Relaxed structures from a DFT study of gaseous AsH2; name: arsenic dihydride

They can include metastable forms and fragments. An ion may have rearranged or come apart. Learned potentials proposed many of the starting structures.

The neutral form of AsH2 (1 As and 2 H atoms, doublet), relaxed in ωB97X-D3(BJ):
3
pbc="F F F"
As -0.294 0.398 -0.506
H -0.646 0.091 0.941
H 0.94 -0.489 -0.435

The cation of AsH2 (1 As and 2 H atoms, charge +1, singlet), relaxed in ωB97X-D3(BJ):
3
pbc="F F F"
As -0.274 0.424 -0.496
H -0.658 0.081 0.937
H 0.932 -0.504 -0.44

The anion of AsH2 (1 As and 2 H atoms, charge -1, singlet), relaxed in ωB97X-D3(BJ):
3
pbc="F F F"
As -0.275 0.423 -0.503
H -0.653 0.104 0.949
H 0.928 -0.526 -0.446
